Relaxed structures from a DFT study of Co at the coincidence interface of Cu(111) with N-terminated wurtzite AlN(000-1)

They can include metastable forms and reference structures, such as a clean host or a free molecule. Learned potentials proposed many of the starting structures, and made any amorphous part.

A periodic cell (Al36CoCu87N36, net moment 2.2 μB), relaxed in r2SCAN with the first 31 atoms held:
160
Lattice="8.849 2.1896 0 -6.3207 6.5687 0 0 0 24.7168" pbc="T T T"
N 1.268 1.197 20.802
N 4.221 1.946 20.802
N 7.165 2.668 20.793
N -0.849 3.388 20.788
N 2.096 4.128 20.802
N 5.052 4.867 20.788
N -2.939 5.585 20.788
N -0.002 6.317 20.793
N 2.95 7.044 20.793
Al 0.83 2.898 21.421
Al 3.788 3.657 21.421
Al -4.21 4.382 21.43
Al 6.73 4.368 21.43
Al -1.256 5.09 21.43
Al 1.677 5.837 21.444
Al -3.354 7.285 21.421
Al -0.411 8.023 21.444
Al 2.526 8.738 21.444
Cu -1.247 3.169 23.728
Cu 5.062 5.321 23.728
Cu -2.551 5.35 23.728
Cu -0.003 0.985 23.821
Cu 6.315 3.136 23.768
Cu 0.018 5.347 23.768
Cu 2.548 5.335 23.821
Cu -5.069 5.356 23.768
Cu -1.281 7.52 23.821
Cu 1.264 7.533 23.75
Cu 2.514 0.971 23.884
Cu 3.793 3.137 23.884
Cu 1.278 3.162 23.884
Cu -3.801 4.606 1.122
Cu -1.266 4.62 1.123
Cu 6.328 4.607 1.122
Cu -0.009 2.427 1.174
Cu 2.528 2.421 1.217
Cu 5.07 2.412 1.188
Cu 7.583 2.413 1.166
Cu 1.264 4.628 1.189
Cu 3.8 4.614 1.175
Cu -5.072 6.792 1.188
Cu -2.53 6.791 1.174
Cu 0.006 6.803 1.167
Cu 2.522 6.805 1.167
Cu -1.275 1.688 3.22
Cu 1.253 1.687 3.238
Cu 3.795 1.683 3.239
Cu 6.32 1.685 3.237
Cu -2.532 3.878 3.191
Cu -0.012 3.881 3.22
Cu 2.526 3.885 3.239
Cu 5.058 3.883 3.221
Cu -3.794 6.061 3.22
Cu -1.264 6.062 3.221
Cu 1.261 6.071 3.237
Cu 3.792 6.074 3.221
Cu 2.521 8.256 3.237
Cu -0.01 0.963 5.297
Cu 2.516 0.957 5.288
Cu 3.793 3.145 5.287
Cu 6.314 3.149 5.294
Cu -1.273 3.154 5.285
Cu 1.26 3.157 5.288
Cu -5.062 5.341 5.294
Cu -2.535 5.335 5.285
Cu -0.004 5.34 5.295
Cu 2.528 5.343 5.297
Cu 5.056 5.34 5.285
Cu -1.269 7.524 5.297
Cu 1.259 7.529 5.3
Cu 0.01 2.429 7.339
Cu 2.521 2.415 7.344
Cu 3.789 4.582 7.34
Cu -2.557 6.801 7.34
Cu 5.06 2.413 7.362
Cu 7.588 2.411 7.357
Cu -3.808 4.591 7.352
Cu -1.278 4.617 7.352
Cu 1.253 4.615 7.364
Cu 6.329 4.604 7.352
Cu -5.072 6.785 7.361
Cu -0.01 6.804 7.359
Cu 2.513 6.786 7.359
Cu -1.204 1.678 9.388
Cu 1.283 1.653 9.423
Cu 3.802 1.721 9.423
Cu -2.534 3.874 9.439
Cu -0.046 3.903 9.427
Cu 2.484 3.868 9.424
Cu 5.099 3.892 9.426
Cu -3.807 6.014 9.424
Cu 3.749 6.008 9.389
Cu -1.3 6.123 9.389
Cu 6.36 1.723 9.46
Cu 1.2 6.081 9.463
Cu 2.533 8.192 9.46
Cu 0.027 0.845 11.418
Cu 2.651 0.839 11.413
Cu 1.101 3.095 11.414
Cu 3.825 3.311 11.414
Cu -3.972 4.444 11.401
Cu 6.553 4.542 11.402
Cu -1.324 4.843 11.402
Cu 2.416 5.369 11.419
Cu -1.185 7.601 11.419
Co 1.261 7.528 11.684
N 8.799 2.182 13.223
N 1.713 5.867 13.223
N -0.402 7.971 13.222
N 0.845 2.916 13.321
N 3.797 3.631 13.319
N -4.204 4.379 13.305
N 6.726 4.37 13.305
N -1.26 5.082 13.305
N -3.38 7.285 13.32
Al 1.25 1.203 13.863
Al 4.221 1.923 13.863
Al 7.125 2.676 13.85
Al -0.849 3.382 13.86
Al 2.112 4.137 13.863
Al 5.048 4.864 13.86
Al -2.938 5.585 13.86
Al 0.008 6.274 13.851
Al 2.979 7.07 13.851
N 1.255 1.2 15.774
N 4.222 1.93 15.773
N 7.152 2.659 15.761
N -0.844 3.388 15.78
N 2.107 4.134 15.773
N 5.05 4.859 15.78
N -2.944 5.587 15.78
N 0.01 6.308 15.762
N 2.949 7.057 15.762
Al 0.842 2.91 16.368
Al 3.794 3.638 16.368
Al 6.735 4.366 16.367
Al -1.26 5.093 16.367
Al 1.693 5.835 16.375
Al 4.636 6.564 16.367
Al -3.373 7.286 16.368
Al -0.42 8.007 16.375
Al 2.518 8.751 16.375
N 0.845 2.908 18.283
N 3.79 3.638 18.283
N 6.738 4.365 18.278
N -1.259 5.097 18.278
N 1.689 5.831 18.282
N 4.634 6.564 18.278
N -3.371 7.291 18.283
N -0.421 8.014 18.282
N 2.524 8.75 18.282
Al 1.264 1.204 18.885
Al 4.216 1.937 18.885
Al 7.16 2.666 18.884
Al -0.845 3.391 18.874
Al 2.105 4.127 18.885
Al 5.054 4.86 18.874
Al -2.945 5.585 18.874
Al 0.002 6.313 18.884
Al 2.951 7.048 18.884

A periodic cell (Al36CoCu87N36, net moment 1.8 μB), relaxed in r2SCAN with the first 31 atoms held:
160
Lattice="8.849 2.1896 0 -6.3207 6.5687 0 0 0 24.7168" pbc="T T T"
N 1.268 1.197 20.802
N 4.221 1.946 20.802
N 7.165 2.668 20.793
N -0.849 3.388 20.788
N 2.096 4.128 20.802
N 5.052 4.867 20.788
N -2.939 5.585 20.788
N -0.002 6.317 20.793
N 2.95 7.044 20.793
Al 0.83 2.898 21.421
Al 3.788 3.657 21.421
Al -4.21 4.382 21.43
Al 6.73 4.368 21.43
Al -1.256 5.09 21.43
Al 1.677 5.837 21.444
Al -3.354 7.285 21.421
Al -0.411 8.023 21.444
Al 2.526 8.738 21.444
Cu -1.247 3.169 23.728
Cu 5.062 5.321 23.728
Cu -2.551 5.35 23.728
Cu -0.003 0.985 23.821
Cu 6.315 3.136 23.768
Cu 0.018 5.347 23.768
Cu 2.548 5.335 23.821
Cu -5.069 5.356 23.768
Cu -1.281 7.52 23.821
Cu 1.264 7.533 23.75
Cu 2.514 0.971 23.884
Cu 3.793 3.137 23.884
Cu 1.278 3.162 23.884
Cu -3.797 4.604 1.121
Cu -1.263 4.619 1.122
Cu 6.331 4.606 1.122
Cu -0.006 2.426 1.176
Cu 2.531 2.42 1.216
Cu 5.073 2.411 1.189
Cu 7.586 2.414 1.166
Cu 1.268 4.627 1.191
Cu 3.803 4.613 1.175
Cu -5.069 6.792 1.188
Cu -2.526 6.79 1.174
Cu 0.01 6.803 1.164
Cu 2.525 6.804 1.165
Cu -1.269 1.687 3.223
Cu 1.26 1.686 3.24
Cu 3.8 1.681 3.24
Cu 6.327 1.683 3.236
Cu -2.525 3.876 3.189
Cu -0.006 3.878 3.224
Cu 2.532 3.882 3.24
Cu 5.064 3.88 3.22
Cu -3.788 6.059 3.217
Cu -1.256 6.061 3.218
Cu 1.268 6.071 3.236
Cu 3.798 6.072 3.22
Cu 2.525 8.257 3.234
Cu 0.001 0.962 5.299
Cu 2.526 0.953 5.29
Cu 3.803 3.141 5.291
Cu 6.325 3.144 5.295
Cu -1.265 3.151 5.291
Cu 1.269 3.153 5.294
Cu -5.056 5.34 5.286
Cu -2.525 5.333 5.276
Cu 0.006 5.337 5.293
Cu 2.537 5.338 5.295
Cu 5.065 5.335 5.279
Cu -1.259 7.52 5.295
Cu 1.271 7.529 5.302
Cu 0.016 2.427 7.348
Cu 2.532 2.408 7.348
Cu -3.796 4.592 7.331
Cu 3.801 4.577 7.339
Cu -2.537 6.796 7.341
Cu 5.073 2.403 7.364
Cu 7.607 2.409 7.365
Cu -1.268 4.618 7.353
Cu 1.266 4.609 7.366
Cu 6.332 4.595 7.356
Cu -5.055 6.783 7.365
Cu 0.009 6.802 7.358
Cu 2.533 6.78 7.358
Cu 1.296 1.641 9.433
Cu -1.189 1.68 9.406
Cu 3.811 1.703 9.428
Co -2.498 3.845 9.419
Cu -0.028 3.907 9.436
Cu 2.497 3.859 9.428
Cu 5.102 3.863 9.429
Cu -3.767 5.989 9.418
Cu 3.788 5.989 9.388
Cu -1.26 6.133 9.395
Cu 6.387 1.725 9.455
Cu 1.234 6.072 9.45
Cu 2.575 8.183 9.463
Cu 0.019 0.828 11.437
Cu 2.658 0.809 11.418
Cu 1.112 3.085 11.418
Cu 3.825 3.292 11.421
Cu -3.982 4.468 11.407
Cu 6.52 4.566 11.4
Cu -1.396 4.857 11.4
Cu 2.43 5.368 11.434
Cu -1.158 7.626 11.433
Cu 1.277 7.505 11.559
N 8.808 2.197 13.235
N 1.715 5.853 13.225
N -0.425 7.978 13.235
N 0.842 2.917 13.321
N 3.791 3.632 13.321
N -4.211 4.381 13.311
N 6.72 4.371 13.297
N -1.266 5.085 13.3
N -3.385 7.287 13.326
Al 7.121 2.67 13.834
Al 0.01 6.281 13.833
Al 2.965 7.075 13.84
Al 1.25 1.21 13.874
Al 4.21 1.926 13.875
Al -0.853 3.383 13.854
Al 2.107 4.134 13.872
Al 5.042 4.865 13.861
Al -2.943 5.587 13.865
N 1.254 1.204 15.783
N 4.215 1.932 15.782
N 7.148 2.66 15.755
N -0.848 3.389 15.777
N 2.104 4.134 15.78
N 5.046 4.859 15.78
N -2.947 5.589 15.783
N 0.008 6.309 15.754
N 2.944 7.059 15.759
Al 0.837 2.912 16.371
Al 3.79 3.64 16.373
Al 6.732 4.366 16.362
Al -1.261 5.095 16.362
Al 1.689 5.837 16.371
Al 4.631 6.566 16.363
Al -3.376 7.287 16.374
Al -0.422 8.008 16.368
Al 2.513 8.752 16.37
N 0.842 2.909 18.286
N 3.788 3.639 18.287
N 6.736 4.366 18.277
N -1.26 5.098 18.277
N 1.686 5.832 18.281
N 4.631 6.565 18.277
N -3.373 7.291 18.288
N -0.422 8.014 18.28
N 2.522 8.75 18.281
Al 1.261 1.204 18.883
Al 4.215 1.938 18.883
Al 7.158 2.666 18.881
Al -0.848 3.392 18.872
Al 2.103 4.128 18.884
Al 5.053 4.862 18.872
Al -2.946 5.585 18.872
Al 0 6.313 18.881
Al 2.949 7.049 18.881

A periodic cell (Al36CoCu87N36, net moment 1.9 μB), relaxed in r2SCAN with the first 31 atoms held:
160
Lattice="8.849 2.1896 0 -6.3207 6.5687 0 0 0 24.7168" pbc="T T T"
N 1.268 1.197 20.802
N 4.221 1.946 20.802
N 7.165 2.668 20.793
N -0.849 3.388 20.788
N 2.096 4.128 20.802
N 5.052 4.867 20.788
N -2.939 5.585 20.788
N -0.002 6.317 20.793
N 2.95 7.044 20.793
Al 0.83 2.898 21.421
Al 3.788 3.657 21.421
Al -4.21 4.382 21.43
Al 6.73 4.368 21.43
Al -1.256 5.09 21.43
Al 1.677 5.837 21.444
Al -3.354 7.285 21.421
Al -0.411 8.023 21.444
Al 2.526 8.738 21.444
Cu -1.247 3.169 23.728
Cu 5.062 5.321 23.728
Cu -2.551 5.35 23.728
Cu -0.003 0.985 23.821
Cu 6.315 3.136 23.768
Cu 0.018 5.347 23.768
Cu 2.548 5.335 23.821
Cu -5.069 5.356 23.768
Cu -1.281 7.52 23.821
Cu 1.264 7.533 23.75
Cu 2.514 0.971 23.884
Cu 3.793 3.137 23.884
Cu 1.278 3.162 23.884
Cu -3.8 4.606 1.122
Cu -1.266 4.62 1.122
Cu 6.329 4.607 1.121
Cu -0.008 2.427 1.174
Cu 2.528 2.421 1.217
Cu 5.071 2.413 1.189
Cu 7.584 2.414 1.167
Cu 1.265 4.628 1.19
Cu 3.801 4.615 1.175
Cu -5.072 6.793 1.188
Cu -2.529 6.791 1.175
Cu 0.006 6.803 1.166
Cu 2.522 6.806 1.166
Cu -1.272 1.689 3.22
Cu 1.254 1.688 3.239
Cu 3.795 1.684 3.238
Cu 6.322 1.685 3.236
Cu -2.531 3.878 3.19
Cu -0.011 3.881 3.22
Cu 2.527 3.886 3.24
Cu 5.06 3.884 3.221
Cu -3.792 6.06 3.22
Cu -1.263 6.062 3.221
Cu 1.263 6.072 3.236
Cu 3.793 6.074 3.221
Cu 2.523 8.256 3.237
Cu -0.007 0.963 5.298
Cu 2.518 0.956 5.287
Cu 3.795 3.145 5.287
Cu 6.319 3.15 5.292
Cu -1.27 3.154 5.286
Cu 1.261 3.158 5.29
Cu -5.06 5.34 5.296
Cu -2.533 5.333 5.286
Cu -0.001 5.34 5.295
Cu 2.529 5.343 5.296
Cu 5.058 5.34 5.285
Cu -1.267 7.525 5.294
Cu 1.262 7.53 5.301
Cu 0.011 2.427 7.341
Cu 2.521 2.414 7.344
Cu 3.787 4.581 7.339
Cu -2.55 6.8 7.338
Cu 5.066 2.417 7.362
Cu 7.595 2.412 7.359
Cu -3.806 4.59 7.353
Cu -1.272 4.616 7.355
Cu 1.254 4.615 7.369
Cu 6.332 4.606 7.351
Cu -5.065 6.786 7.367
Cu -0.009 6.809 7.359
Cu 2.514 6.785 7.359
Cu 1.285 1.65 9.431
Cu -1.204 1.678 9.393
Co 3.808 1.718 9.418
Cu -2.53 3.874 9.438
Cu -0.042 3.896 9.438
Cu 2.487 3.869 9.43
Cu 5.095 3.899 9.421
Cu -3.787 6.015 9.426
Cu 3.75 6.011 9.39
Cu -1.29 6.121 9.39
Cu 6.358 1.733 9.458
Cu 1.202 6.076 9.457
Cu 2.547 8.194 9.457
Cu 0.009 0.842 11.436
Cu 2.651 0.835 11.421
Cu 1.123 3.087 11.421
Cu 3.838 3.298 11.42
Cu -3.967 4.449 11.4
Cu 6.535 4.54 11.4
Cu -1.34 4.842 11.403
Cu 2.413 5.374 11.435
Cu -1.176 7.604 11.436
Cu 1.266 7.522 11.557
N 8.81 2.196 13.232
N 1.718 5.85 13.23
N -0.422 7.975 13.232
N 0.845 2.916 13.324
N 3.794 3.631 13.322
N -4.207 4.38 13.3
N 6.724 4.369 13.3
N -1.261 5.082 13.302
N -3.384 7.286 13.327
Al 7.123 2.667 13.835
Al 0.013 6.28 13.836
Al 2.969 7.074 13.835
Al 1.251 1.208 13.875
Al 4.214 1.925 13.874
Al -0.849 3.381 13.857
Al 2.112 4.132 13.874
Al 5.045 4.864 13.858
Al -2.939 5.586 13.861
N 1.255 1.203 15.783
N 4.217 1.931 15.782
N 7.15 2.658 15.755
N -0.846 3.387 15.779
N 2.106 4.132 15.782
N 5.049 4.859 15.779
N -2.945 5.587 15.78
N 0.01 6.308 15.756
N 2.948 7.058 15.755
Al 0.839 2.911 16.373
Al 3.793 3.639 16.373
Al 6.734 4.364 16.362
Al -1.259 5.094 16.362
Al 1.692 5.836 16.37
Al 4.633 6.565 16.363
Al -3.374 7.286 16.372
Al -0.42 8.006 16.369
Al 2.515 8.75 16.37
N 0.843 2.908 18.287
N 3.79 3.639 18.286
N 6.737 4.365 18.277
N -1.259 5.097 18.277
N 1.688 5.832 18.281
N 4.633 6.564 18.277
N -3.371 7.29 18.287
N -0.421 8.014 18.28
N 2.523 8.749 18.28
Al 1.262 1.203 18.883
Al 4.216 1.937 18.883
Al 7.159 2.665 18.881
Al -0.847 3.391 18.872
Al 2.104 4.128 18.883
Al 5.054 4.861 18.872
Al -2.945 5.585 18.872
Al 0.002 6.313 18.881
Al 2.95 7.049 18.881

A periodic cell (Al36CoCu87N36, net moment 1.9 μB), relaxed in r2SCAN with the first 31 atoms held:
160
Lattice="8.849 2.1896 0 -6.3207 6.5687 0 0 0 24.7168" pbc="T T T"
N 1.268 1.197 20.802
N 4.221 1.946 20.802
N 7.165 2.668 20.793
N -0.849 3.388 20.788
N 2.096 4.128 20.802
N 5.052 4.867 20.788
N -2.939 5.585 20.788
N -0.002 6.317 20.793
N 2.95 7.044 20.793
Al 0.83 2.898 21.421
Al 3.788 3.657 21.421
Al -4.21 4.382 21.43
Al 6.73 4.368 21.43
Al -1.256 5.09 21.43
Al 1.677 5.837 21.444
Al -3.354 7.285 21.421
Al -0.411 8.023 21.444
Al 2.526 8.738 21.444
Cu -1.247 3.169 23.728
Cu 5.062 5.321 23.728
Cu -2.551 5.35 23.728
Cu -0.003 0.985 23.821
Cu 6.315 3.136 23.768
Cu 0.018 5.347 23.768
Cu 2.548 5.335 23.821
Cu -5.069 5.356 23.768
Cu -1.281 7.52 23.821
Cu 1.264 7.533 23.75
Cu 2.514 0.971 23.884
Cu 3.793 3.137 23.884
Cu 1.278 3.162 23.884
Cu -3.8 4.606 1.122
Cu -1.265 4.62 1.122
Cu 6.328 4.608 1.123
Cu -0.008 2.428 1.175
Cu 2.528 2.422 1.216
Cu 5.071 2.413 1.188
Cu 7.584 2.415 1.164
Cu 1.265 4.628 1.189
Cu 3.801 4.615 1.174
Cu -5.071 6.794 1.187
Cu -2.528 6.792 1.174
Cu 0.008 6.804 1.167
Cu 2.523 6.806 1.167
Cu -1.274 1.69 3.22
Cu 1.254 1.69 3.237
Cu 3.795 1.685 3.237
Cu 6.323 1.687 3.234
Cu -2.53 3.88 3.191
Cu -0.01 3.882 3.222
Cu 2.528 3.886 3.24
Cu 5.06 3.884 3.222
Cu -3.791 6.062 3.219
Cu -1.261 6.064 3.22
Cu 1.264 6.072 3.237
Cu 3.794 6.074 3.22
Cu 2.523 8.259 3.235
Cu -0.007 0.966 5.296
Cu 2.518 0.96 5.286
Cu 3.796 3.147 5.29
Cu 6.318 3.15 5.296
Cu -1.27 3.154 5.287
Cu 1.262 3.16 5.29
Cu -5.059 5.342 5.29
Cu -2.532 5.337 5.284
Cu -0.002 5.342 5.295
Cu 2.531 5.343 5.296
Cu 5.06 5.341 5.286
Cu -1.266 7.529 5.29
Cu 1.263 7.532 5.298
Cu 0.014 2.43 7.343
Cu 2.524 2.418 7.347
Cu -3.802 4.595 7.349
Cu 3.791 4.586 7.339
Cu -2.548 6.809 7.332
Cu 5.064 2.415 7.368
Cu 7.595 2.415 7.358
Cu -1.275 4.618 7.356
Cu 1.253 4.618 7.365
Cu 6.332 4.603 7.354
Cu -5.067 6.788 7.359
Cu -0.007 6.812 7.355
Cu 2.522 6.788 7.355
Cu 1.287 1.648 9.432
Cu -1.197 1.681 9.395
Cu 3.803 1.712 9.431
Cu -2.531 3.869 9.44
Cu -0.037 3.901 9.439
Cu 2.489 3.866 9.428
Cu 5.095 3.889 9.425
Cu -3.794 6.012 9.408
Cu 3.756 6.004 9.392
Co -1.285 6.106 9.393
Cu 1.214 6.077 9.444
Cu 6.367 1.731 9.459
Cu 2.552 8.194 9.456
Cu 0.012 0.831 11.436
Cu 2.654 0.808 11.418
Cu 1.114 3.083 11.421
Cu 3.825 3.304 11.419
Cu -3.964 4.466 11.4
Cu 6.541 4.549 11.401
Cu -1.337 4.849 11.411
Cu 2.414 5.372 11.432
Cu -1.168 7.594 11.435
Cu 1.264 7.511 11.556
N 8.81 2.194 13.233
N 1.718 5.849 13.23
N -0.423 7.974 13.231
N 0.846 2.914 13.323
N 3.795 3.628 13.321
N -4.206 4.379 13.3
N 6.725 4.368 13.299
N -1.26 5.08 13.31
N -3.382 7.284 13.326
Al 7.124 2.666 13.834
Al 0.014 6.279 13.838
Al 2.969 7.072 13.836
Al 1.253 1.206 13.874
Al 4.213 1.923 13.874
Al -0.848 3.379 13.86
Al 2.112 4.131 13.873
Al 5.046 4.863 13.857
Al -2.939 5.585 13.864
N 1.256 1.202 15.782
N 4.218 1.93 15.782
N 7.15 2.657 15.755
N -0.845 3.385 15.78
N 2.106 4.131 15.781
N 5.049 4.858 15.778
N -2.945 5.586 15.783
N 0.011 6.307 15.757
N 2.948 7.056 15.756
Al 0.84 2.909 16.373
Al 3.793 3.638 16.372
Al 6.734 4.363 16.362
Al -1.259 5.093 16.363
Al 1.692 5.835 16.37
Al 4.633 6.564 16.363
Al -3.374 7.285 16.373
Al -0.42 8.006 16.37
Al 2.515 8.749 16.369
N 0.843 2.907 18.287
N 3.79 3.639 18.286
N 6.737 4.364 18.277
N -1.259 5.097 18.277
N 1.688 5.831 18.281
N 4.633 6.563 18.277
N -3.371 7.29 18.287
N -0.421 8.013 18.28
N 2.523 8.749 18.28
Al 1.262 1.203 18.884
Al 4.216 1.937 18.884
Al 7.159 2.665 18.881
Al -0.847 3.391 18.872
Al 2.104 4.128 18.884
Al 5.054 4.86 18.872
Al -2.945 5.584 18.872
Al 0.002 6.312 18.881
Al 2.95 7.048 18.881

A periodic cell (Al36CoCu87N36, net moment 1.9 μB), relaxed in r2SCAN with the first 31 atoms held:
160
Lattice="8.849 2.1896 0 -6.3207 6.5687 0 0 0 24.7168" pbc="T T T"
N 1.268 1.197 20.802
N 4.221 1.946 20.802
N 7.165 2.668 20.793
N -0.849 3.388 20.788
N 2.096 4.128 20.802
N 5.052 4.867 20.788
N -2.939 5.585 20.788
N -0.002 6.317 20.793
N 2.95 7.044 20.793
Al 0.83 2.898 21.421
Al 3.788 3.657 21.421
Al -4.21 4.382 21.43
Al 6.73 4.368 21.43
Al -1.256 5.09 21.43
Al 1.677 5.837 21.444
Al -3.354 7.285 21.421
Al -0.411 8.023 21.444
Al 2.526 8.738 21.444
Cu -1.247 3.169 23.728
Cu 5.062 5.321 23.728
Cu -2.551 5.35 23.728
Cu -0.003 0.985 23.821
Cu 6.315 3.136 23.768
Cu 0.018 5.347 23.768
Cu 2.548 5.335 23.821
Cu -5.069 5.356 23.768
Cu -1.281 7.52 23.821
Cu 1.264 7.533 23.75
Cu 2.514 0.971 23.884
Cu 3.793 3.137 23.884
Cu 1.278 3.162 23.884
Cu -3.8 4.606 1.122
Cu -1.267 4.62 1.122
Cu 6.327 4.607 1.123
Cu -0.009 2.425 1.175
Cu 2.527 2.421 1.216
Cu 5.069 2.412 1.188
Cu 7.583 2.413 1.167
Cu 1.264 4.627 1.188
Cu 3.8 4.614 1.175
Cu -5.073 6.792 1.187
Cu -2.53 6.791 1.175
Cu 0.006 6.803 1.167
Cu 2.521 6.804 1.166
Cu -1.276 1.687 3.222
Cu 1.253 1.685 3.237
Cu 3.793 1.683 3.241
Cu 6.319 1.684 3.236
Cu -2.532 3.877 3.192
Cu -0.013 3.879 3.219
Cu 2.526 3.884 3.238
Cu 5.057 3.882 3.222
Cu -3.794 6.06 3.221
Cu -1.265 6.061 3.221
Cu 1.261 6.07 3.236
Cu 3.794 6.074 3.219
Cu 2.521 8.255 3.235
Cu -0.011 0.962 5.295
Cu 2.514 0.956 5.291
Cu 3.792 3.144 5.292
Cu 6.313 3.147 5.295
Cu -1.273 3.153 5.288
Cu 1.261 3.155 5.283
Cu -5.063 5.339 5.294
Cu -2.537 5.333 5.287
Cu -0.005 5.338 5.292
Cu 2.531 5.341 5.291
Cu 5.057 5.338 5.287
Cu -1.271 7.522 5.297
Cu 1.258 7.527 5.297
Cu 0.014 2.428 7.34
Cu 3.791 4.58 7.342
Cu -2.56 6.801 7.341
Cu 2.518 2.412 7.35
Cu 5.058 2.413 7.368
Cu 7.587 2.405 7.354
Cu -3.811 4.588 7.355
Cu -1.278 4.622 7.357
Cu 1.257 4.61 7.353
Cu 6.332 4.602 7.356
Cu -5.075 6.781 7.363
Cu -0.014 6.801 7.355
Cu 2.512 6.78 7.355
Cu 1.278 1.635 9.434
Cu -1.205 1.659 9.382
Cu 3.792 1.728 9.43
Cu -2.542 3.874 9.442
Co -0.078 3.889 9.43
Cu 2.465 3.869 9.426
Cu 5.092 3.896 9.436
Cu -3.81 6.007 9.423
Cu 3.737 6 9.397
Cu -1.315 6.136 9.398
Cu 1.179 6.068 9.443
Cu 6.348 1.727 9.452
Cu 2.534 8.179 9.454
Cu 0.007 0.818 11.434
Cu 2.644 0.821 11.418
Cu -2.257 2.379 11.402
Cu 1.071 3.085 11.419
Cu 3.807 3.314 11.418
Cu -3.961 4.438 11.4
Cu -1.279 4.84 11.405
Cu 2.377 5.367 11.43
Cu -1.188 7.622 11.436
Cu 1.238 7.513 11.553
N 8.813 2.196 13.236
N 1.716 5.851 13.233
N -0.42 7.976 13.23
N 0.847 2.917 13.327
N 3.794 3.63 13.321
N -4.205 4.38 13.299
N 6.727 4.37 13.303
N -1.259 5.083 13.305
N -3.38 7.287 13.322
Al 7.126 2.668 13.835
Al 0.014 6.282 13.84
Al 2.97 7.074 13.834
Al 1.254 1.208 13.875
Al 4.215 1.926 13.873
Al -0.848 3.382 13.864
Al 2.113 4.133 13.875
Al 5.047 4.864 13.855
Al -2.938 5.586 13.859
N 1.258 1.203 15.782
N 4.219 1.931 15.781
N 7.151 2.658 15.756
N -0.844 3.388 15.782
N 2.107 4.133 15.782
N 5.05 4.859 15.777
N -2.944 5.588 15.779
N 0.011 6.309 15.758
N 2.949 7.058 15.755
Al 0.841 2.911 16.374
Al 3.794 3.639 16.372
Al 6.734 4.364 16.362
Al -1.259 5.095 16.363
Al 1.693 5.837 16.37
Al 4.634 6.565 16.362
Al -3.373 7.286 16.373
Al -0.419 8.008 16.371
Al 2.517 8.75 16.369
N 0.844 2.908 18.287
N 3.79 3.639 18.286
N 6.737 4.365 18.277
N -1.259 5.098 18.277
N 1.689 5.832 18.281
N 4.634 6.564 18.276
N -3.371 7.29 18.287
N -0.421 8.014 18.281
N 2.524 8.75 18.28
Al 1.263 1.204 18.883
Al 4.216 1.937 18.884
Al 7.16 2.666 18.881
Al -0.847 3.392 18.872
Al 2.105 4.128 18.884
Al 5.054 4.861 18.872
Al -2.945 5.585 18.872
Al 0.002 6.313 18.881
Al 2.951 7.049 18.881
